Relaxed structures from a DFT study of the intrinsic stacking fault on (111) in a random fcc Cu0.917Ge0.083 alloy

They can include metastable forms and reference structures, such as a clean host or a free molecule. Learned potentials proposed many of the starting structures, and made any amorphous part.

The alloy (Cu66Ge6), relaxed in r2SCAN:
72
Lattice="7.6554 -4.4198 0 0 8.8397 0 1.2759 0.7366 12.5002" pbc="T T T"
Cu 7.633 -1.487 1.037
Cu 1.27 0.727 1.02
Cu 3.833 0.706 1.036
Cu 2.566 7.361 1.039
Cu 5.108 -1.491 1.054
Cu 6.367 0.72 1.072
Cu 2.566 2.931 1.051
Cu 5.12 2.952 1.059
Cu 7.657 2.968 1.056
Ge 1.301 5.14 1.056
Cu 3.863 5.149 1.058
Cu 6.388 5.163 1.057
Cu 7.641 -2.95 3.122
Cu 3.845 -0.772 3.122
Cu 6.367 -0.751 3.142
Ge 2.561 1.44 3.103
Cu 5.114 1.467 3.127
Cu 7.626 1.483 3.132
Cu 1.251 3.679 3.133
Cu 3.86 3.689 3.134
Cu 6.378 3.683 3.136
Cu 2.564 5.904 3.137
Cu 5.123 5.893 3.124
Cu 1.249 8.087 3.121
Cu 6.377 -2.22 5.208
Cu 2.512 -0.034 5.165
Cu 5.129 -0.02 5.199
Cu 7.631 0 5.216
Cu 1.237 2.198 5.215
Cu 3.848 2.214 5.209
Cu 6.384 2.211 5.203
Ge 2.537 4.447 5.248
Cu 5.121 4.415 5.222
Cu 7.631 4.41 5.218
Cu 1.251 6.647 5.206
Cu 3.844 6.631 5.202
Ge 3.757 0.7 7.204
Cu 5.11 -1.493 7.284
Cu 7.633 -1.47 7.298
Cu 1.228 0.734 7.288
Cu 6.382 0.737 7.295
Cu 2.527 2.956 7.301
Cu 5.114 2.951 7.313
Cu 7.652 2.955 7.282
Cu 1.255 5.168 7.314
Cu 3.842 5.163 7.314
Cu 6.37 5.168 7.289
Cu 2.524 7.348 7.293
Cu 7.66 -2.924 9.365
Cu 3.828 -0.746 9.364
Cu 6.405 -0.742 9.391
Cu 2.541 1.475 9.367
Cu 7.687 1.473 9.362
Cu 1.284 3.681 9.377
Cu 3.82 3.712 9.395
Cu 6.378 3.735 9.359
Cu 2.568 5.89 9.368
Cu 5.104 5.914 9.377
Cu 1.278 8.104 9.374
Ge 5.14 1.497 9.47
Cu 1.285 5.14 11.443
Cu 2.581 7.388 11.444
Cu 5.121 -1.47 11.463
Cu 7.667 -1.48 11.47
Cu 3.829 0.738 11.469
Cu 6.411 0.711 11.509
Cu 1.293 0.76 11.457
Cu 2.549 2.948 11.463
Cu 5.086 2.984 11.506
Ge 7.654 2.981 11.455
Cu 3.838 5.168 11.459
Cu 6.374 5.192 11.464

The alloy (Cu66Ge6), relaxed in r2SCAN:
72
Lattice="7.6555 -4.4199 0 0 8.8399 0 -1.2759 0.7367 12.5149" pbc="T T T"
Cu 5.094 1.486 1.042
Cu 1.32 3.716 1.036
Cu 6.382 3.674 1.039
Cu 5.093 -2.935 1.071
Cu 1.318 -0.758 1.078
Cu 3.833 -0.731 1.062
Cu 6.355 -0.703 1.051
Cu 2.575 1.483 1.074
Cu 3.85 3.687 1.056
Cu 0.016 5.897 1.05
Cu 2.585 5.898 1.052
Ge 0.006 1.539 1.155
Cu 3.813 -2.186 3.14
Cu 0.011 0.002 3.131
Cu 5.078 0.027 3.148
Cu 3.838 2.224 3.145
Cu 6.37 2.237 3.121
Cu 2.58 4.437 3.136
Cu 5.09 4.421 3.133
Cu 1.292 6.668 3.144
Cu 6.337 -2.17 3.186
Cu 2.567 0.018 3.158
Cu 1.32 2.239 3.174
Ge 0.004 4.466 3.16
Ge 6.372 -3.672 5.227
Cu 2.542 -1.438 5.209
Cu 5.078 -1.426 5.247
Cu 1.284 0.747 5.228
Cu 3.814 0.75 5.232
Cu 6.358 0.76 5.248
Cu 2.551 2.935 5.222
Cu 5.086 2.931 5.214
Cu 1.273 5.175 5.223
Cu 3.811 5.163 5.205
Cu -0.007 7.378 5.219
Cu 0.001 2.976 5.261
Cu 5.103 -2.926 7.308
Cu 1.269 -0.727 7.316
Cu 3.824 -0.717 7.325
Cu 6.373 -0.728 7.348
Cu 5.089 1.448 7.3
Cu 0.008 1.483 7.322
Cu 2.532 1.459 7.31
Cu 3.782 3.632 7.269
Cu 1.255 3.669 7.319
Cu 6.38 3.651 7.291
Cu -0.03 5.886 7.31
Ge 2.526 5.905 7.291
Ge 5.046 4.333 9.311
Cu 3.823 -2.202 9.407
Cu 6.374 -2.223 9.41
Cu 2.548 -0.006 9.404
Cu 5.1 -0.021 9.411
Cu 1.273 2.196 9.385
Cu 3.801 2.154 9.39
Cu 6.387 2.161 9.38
Cu -0.015 4.395 9.415
Cu 2.516 4.389 9.41
Cu 1.272 6.612 9.408
Cu 0.026 8.8 9.371
Cu 2.576 -1.484 11.478
Cu 5.114 -1.466 11.507
Cu 1.321 0.718 11.476
Cu 3.832 0.727 11.483
Cu 6.389 0.739 11.473
Cu 2.543 2.931 11.489
Cu 5.1 2.902 11.481
Cu 0.019 2.959 11.483
Cu 3.825 5.145 11.472
Ge 6.454 5.1 11.485
Cu 1.297 5.15 11.483
Cu 0.043 7.321 11.494

The alloy (Cu66Ge6), relaxed in r2SCAN:
72
Lattice="7.6555 -4.4199 0 0 8.8399 0 0 -1.4733 12.5301" pbc="T T T"
Cu 6.37 -3.686 1.037
Cu 5.128 -1.48 1.041
Cu 3.894 0.725 1.029
Cu 6.396 0.728 1.041
Cu 5.102 2.942 1.046
Cu 2.577 2.974 1.048
Cu 1.29 5.168 1.039
Cu 3.844 5.157 1.034
Cu 2.601 -1.504 1.057
Ge 1.387 0.72 1.08
Cu 0.016 2.958 1.064
Cu 0.002 7.34 1.052
Cu 3.851 -2.195 3.142
Cu 0.002 0.021 3.102
Cu 5.112 0.016 3.135
Cu 7.639 0.041 3.131
Cu 3.845 2.229 3.147
Cu 6.372 2.224 3.108
Cu 5.113 4.439 3.113
Cu 2.586 4.468 3.133
Cu 1.296 6.631 3.13
Cu 6.363 -2.183 3.153
Cu 2.597 -0.004 3.151
Ge 1.272 2.324 3.268
Cu 6.372 -3.642 5.219
Cu 2.564 -1.463 5.226
Cu 5.09 -1.449 5.235
Cu 3.821 0.727 5.218
Cu 6.356 0.74 5.213
Cu 1.278 0.763 5.237
Cu 5.094 2.961 5.203
Ge 7.649 2.967 5.209
Cu 1.276 5.17 5.227
Cu 3.835 5.197 5.194
Cu 7.613 -1.432 5.288
Cu 2.565 2.98 5.264
Cu 5.11 -2.922 7.307
Cu 7.65 -2.934 7.339
Cu 1.285 -0.726 7.31
Cu 3.806 -0.748 7.313
Cu 6.353 -0.742 7.315
Cu 5.043 1.429 7.263
Cu 2.521 1.459 7.324
Cu 1.239 3.683 7.334
Ge 3.798 3.71 7.296
Cu 6.38 3.71 7.294
Cu 0.002 5.867 7.291
Cu 2.548 5.906 7.322
Ge 6.31 2.122 9.283
Cu 7.649 -4.419 9.389
Cu 3.826 -2.215 9.405
Cu 6.374 -2.223 9.405
Cu 7.654 -0.054 9.401
Cu 2.544 -0.011 9.385
Cu 5.069 -0.047 9.404
Cu 1.254 2.185 9.431
Cu 3.78 2.187 9.421
Cu 2.535 4.404 9.426
Cu 5.09 4.437 9.397
Cu 1.291 6.602 9.373
Cu 6.376 -3.671 11.49
Cu 2.594 -1.51 11.456
Cu 5.119 -1.492 11.481
Cu 1.281 0.733 11.494
Cu 3.822 0.719 11.489
Cu 6.37 0.685 11.496
Cu 0.009 2.927 11.499
Cu 2.551 2.935 11.499
Cu 5.081 2.938 11.475
Ge 7.643 2.904 11.456
Cu 1.294 5.122 11.489
Cu 3.838 5.14 11.484

The alloy (Cu66Ge6), relaxed in r2SCAN:
72
Lattice="7.6555 -4.4199 0 0 8.8399 0 1.2759 0.7367 12.5077" pbc="T T T"
Cu 5.116 -1.468 1.036
Cu 6.382 0.744 1.037
Cu 2.593 2.975 1.04
Cu 1.294 5.172 1.034
Cu 3.851 5.168 1.035
Cu 7.65 -1.447 1.057
Cu 3.876 0.738 1.054
Cu 5.111 2.947 1.05
Cu 7.662 2.932 1.059
Cu 6.375 5.166 1.054
Cu 2.589 7.347 1.058
Ge 1.372 0.759 1.171
Cu 7.624 -2.932 3.149
Cu 3.858 -0.732 3.138
Cu 6.367 -0.72 3.129
Cu 5.12 1.482 3.124
Cu 7.644 1.508 3.125
Cu 3.852 3.708 3.128
Cu 6.36 3.684 3.136
Ge 1.287 3.759 3.147
Cu 2.576 5.935 3.133
Cu 5.104 5.911 3.12
Cu 2.619 1.51 3.194
Cu 1.279 8.099 3.15
Cu 5.105 -1.453 5.204
Cu 7.641 -1.436 5.226
Ge 1.273 0.717 5.232
Cu 3.853 0.738 5.24
Cu 6.363 0.754 5.23
Cu 5.082 2.931 5.201
Cu 7.634 2.929 5.216
Cu 1.271 5.182 5.247
Cu 3.823 5.165 5.208
Cu 6.359 5.152 5.198
Cu 2.562 7.358 5.223
Cu 2.561 2.978 5.256
Cu 7.658 -2.923 7.287
Cu 3.823 -0.726 7.327
Cu 6.378 -0.716 7.314
Cu 2.563 1.481 7.311
Cu 5.089 1.463 7.319
Cu 7.64 1.453 7.299
Cu 6.326 3.633 7.252
Cu 1.266 3.696 7.333
Cu 3.804 3.668 7.316
Cu 2.523 5.88 7.311
Ge 5.07 5.904 7.283
Cu 1.282 8.069 7.295
Ge 7.587 4.34 9.277
Cu 6.362 -2.194 9.389
Cu 2.568 -0.023 9.382
Cu 5.096 -0.001 9.413
Cu 7.645 -0.01 9.399
Cu 1.268 2.214 9.383
Cu 3.822 2.199 9.383
Cu 6.354 2.164 9.387
Cu 2.532 4.397 9.415
Cu 5.059 4.392 9.406
Cu 1.282 6.579 9.38
Cu 3.813 6.614 9.406
Cu 5.105 -1.482 11.474
Cu 7.643 -1.452 11.475
Ge 1.28 0.725 11.469
Cu 3.852 0.72 11.475
Cu 6.382 0.73 11.476
Cu 5.108 2.934 11.475
Cu 7.658 2.911 11.477
Cu 2.557 2.958 11.482
Cu 1.28 5.147 11.479
Cu 3.833 5.147 11.477
Cu 6.363 5.157 11.47
Cu 2.573 7.328 11.475

The alloy (Cu66Ge6), relaxed in r2SCAN:
72
Lattice="7.6555 -4.4199 0 0 8.8399 0 -1.2759 0.7367 12.5114" pbc="T T T"
Cu 5.118 -1.472 1.042
Cu 3.883 0.733 1.047
Cu 6.384 0.743 1.031
Cu 2.595 2.973 1.027
Cu 1.297 5.164 1.031
Cu 3.858 5.164 1.029
Cu 6.379 -3.673 1.054
Cu 5.113 2.944 1.056
Cu -0.002 2.969 1.05
Cu 0.014 7.342 1.056
Cu 2.598 7.337 1.061
Ge 1.377 0.749 1.155
Cu 5.099 -2.932 3.113
Cu 3.853 -0.729 3.144
Cu 6.363 -0.729 3.124
Cu -0.018 1.488 3.149
Cu 5.123 1.478 3.125
Cu 3.858 3.699 3.124
Cu 6.366 3.678 3.121
Cu -0.008 5.905 3.118
Cu 2.576 5.921 3.129
Cu 1.297 8.087 3.146
Cu 2.62 1.497 3.173
Ge 1.283 3.724 3.16
Cu 3.835 -2.19 5.198
Cu 6.354 -2.186 5.226
Ge -0.01 0.018 5.218
Cu 2.57 0.015 5.223
Cu 5.101 0.008 5.213
Cu 1.291 2.231 5.239
Cu 3.848 2.209 5.222
Cu 6.359 2.201 5.208
Cu -0.034 4.43 5.235
Cu 2.556 4.433 5.21
Cu 5.091 4.43 5.201
Cu 1.263 6.642 5.208
Cu 3.781 3.645 7.249
Cu 5.094 -2.921 7.292
Cu 1.258 -0.714 7.328
Cu 3.826 -0.716 7.313
Cu 6.364 -0.733 7.316
Cu -0.004 1.498 7.307
Cu 2.545 1.472 7.317
Cu 5.091 1.455 7.296
Cu 1.246 3.675 7.313
Cu 6.365 3.671 7.282
Cu -0.04 5.883 7.316
Ge 2.512 5.913 7.276
Ge 5.028 4.346 9.279
Cu 3.804 -2.194 9.392
Cu 6.367 -2.205 9.384
Cu 2.541 0.004 9.404
Cu 5.093 -0.011 9.399
Cu 1.269 2.202 9.386
Cu 3.802 2.165 9.394
Cu 6.379 2.165 9.383
Cu -0.024 4.398 9.407
Cu 2.504 4.402 9.403
Cu 1.254 6.624 9.404
Cu 0.004 8.821 9.381
Cu 5.092 -1.455 11.474
Cu 1.307 0.716 11.473
Cu 3.832 0.725 11.473
Cu 6.386 0.729 11.479
Cu 2.558 2.936 11.472
Cu 5.106 2.909 11.475
Cu 0.009 2.958 11.477
Ge 6.39 5.14 11.473
Cu 1.281 5.151 11.471
Cu 3.815 5.154 11.473
Cu 0.023 7.33 11.476
Cu 2.556 7.357 11.471

The alloy (Cu66Ge6), relaxed in r2SCAN:
72
Lattice="7.6555 -4.4199 0 0 8.8399 0 0 -1.4733 12.5181" pbc="T T T"
Cu 6.378 -3.669 1.05
Cu 5.116 -1.469 1.037
Cu 7.651 -1.446 1.038
Cu 3.882 0.735 1.048
Cu 6.383 0.75 1.019
Cu 2.591 2.976 1.023
Cu 1.293 5.167 1.028
Cu 3.853 5.164 1.022
Cu 0.012 7.349 1.044
Cu 2.591 -1.499 1.059
Ge 1.376 0.759 1.143
Cu 5.111 2.948 1.051
Cu 5.094 -2.933 3.104
Cu 7.635 -2.931 3.136
Cu 1.294 -0.752 3.143
Cu 3.847 -0.737 3.146
Cu 6.362 -0.725 3.115
Cu 5.126 1.481 3.125
Cu 7.647 1.489 3.105
Cu 3.853 3.696 3.123
Cu 6.364 3.68 3.119
Cu 2.572 5.917 3.135
Cu 2.62 1.492 3.171
Ge 1.278 3.717 3.161
Ge 7.65 -4.41 5.217
Cu 3.822 -2.191 5.202
Cu 6.359 -2.178 5.206
Cu 2.573 0.001 5.222
Cu 5.097 0.005 5.197
Cu 7.64 0.015 5.22
Cu 1.286 2.218 5.238
Cu 3.843 2.198 5.217
Cu 6.372 2.2 5.207
Cu 2.555 4.423 5.219
Cu 5.09 4.43 5.189
Cu 1.271 6.634 5.216
Cu 6.369 0.697 7.246
Cu 6.384 -3.668 7.306
Cu 2.546 -1.467 7.321
Cu 5.101 -1.468 7.296
Cu 7.653 -1.478 7.304
Cu 1.282 0.733 7.322
Cu 3.816 0.724 7.291
Cu 2.528 2.925 7.307
Cu 5.068 2.938 7.261
Cu 1.257 5.145 7.288
Ge 3.814 5.158 7.301
Cu 0.006 7.357 7.307
Ge 6.283 2.151 9.264
Cu 7.647 -4.408 9.383
Cu 3.82 -2.21 9.413
Cu 6.38 -2.212 9.398
Cu 2.543 -0.001 9.388
Cu 5.077 -0.043 9.39
Cu 7.643 -0.031 9.376
Cu 1.255 2.203 9.397
Cu 3.77 2.194 9.405
Cu 2.523 4.409 9.403
Cu 5.078 4.421 9.383
Cu 1.271 6.622 9.39
Cu 6.362 -3.662 11.468
Cu 2.584 -1.49 11.476
Cu 5.11 -1.483 11.477
Cu 3.834 0.728 11.478
Cu 6.374 0.714 11.469
Cu 1.282 0.757 11.478
Cu 0.003 2.946 11.481
Cu 2.548 2.943 11.474
Cu 5.085 2.949 11.475
Cu 1.291 5.127 11.471
Cu 3.83 5.149 11.477
Ge 0.005 7.366 11.47

The alloy (Cu66Ge6), relaxed in r2SCAN:
72
Lattice="7.6555 -4.4199 0 0 8.8399 0 1.2759 0.7367 12.5038" pbc="T T T"
Cu 5.113 -1.476 1.048
Cu 7.641 -1.454 1.038
Cu 6.378 0.74 1.037
Cu 7.662 2.934 1.038
Cu 2.598 2.976 1.035
Cu 1.283 5.17 1.036
Cu 3.849 5.169 1.037
Cu 6.385 5.16 1.046
Cu 3.877 0.741 1.052
Ge 1.352 0.751 1.11
Cu 5.11 2.946 1.064
Cu 2.584 7.344 1.053
Cu 7.638 -2.932 3.136
Cu 3.85 -0.733 3.139
Cu 6.362 -0.724 3.128
Cu 5.117 1.481 3.135
Cu 7.642 1.493 3.111
Ge 1.279 3.72 3.137
Cu 3.852 3.693 3.136
Cu 6.364 3.68 3.126
Cu 2.572 5.919 3.127
Cu 5.099 5.903 3.109
Cu 1.292 8.09 3.129
Cu 2.615 1.488 3.164
Cu 6.359 -2.175 5.208
Cu 2.571 0.008 5.21
Cu 5.097 0.01 5.215
Cu 7.633 0.022 5.231
Cu 1.286 2.233 5.225
Cu 3.841 2.201 5.231
Cu 6.362 2.2 5.212
Cu 2.542 4.432 5.217
Cu 5.082 4.421 5.199
Ge 7.653 4.436 5.212
Cu 1.269 6.639 5.206
Cu 3.823 6.652 5.188
Cu 5.107 -1.459 7.289
Cu 7.651 -1.454 7.298
Cu 1.294 0.747 7.294
Cu 3.819 0.727 7.296
Cu 6.364 0.724 7.288
Cu 2.53 2.929 7.298
Cu 5.083 2.91 7.301
Cu 7.651 2.924 7.29
Cu 1.242 5.157 7.291
Ge 3.799 5.16 7.297
Cu 6.373 5.17 7.283
Cu 2.554 7.376 7.288
Cu 7.632 -2.928 9.33
Cu 1.295 8.06 9.335
Cu 3.833 -0.744 9.38
Cu 6.369 -0.739 9.368
Cu 5.082 1.441 9.38
Cu 7.659 1.433 9.382
Cu 2.551 1.466 9.367
Cu 1.259 3.676 9.386
Cu 3.795 3.654 9.402
Ge 6.38 3.652 9.386
Cu 2.544 5.875 9.386
Cu 5.096 5.908 9.402
Ge 1.243 0.711 11.375
Cu 2.562 7.337 11.449
Cu 5.099 -1.472 11.467
Cu 7.63 -1.469 11.451
Cu 3.846 0.731 11.471
Cu 6.381 0.711 11.474
Cu 5.113 2.941 11.467
Cu 7.659 2.905 11.484
Cu 2.558 2.956 11.481
Cu 1.281 5.14 11.469
Cu 3.815 5.159 11.475
Cu 6.351 5.162 11.487
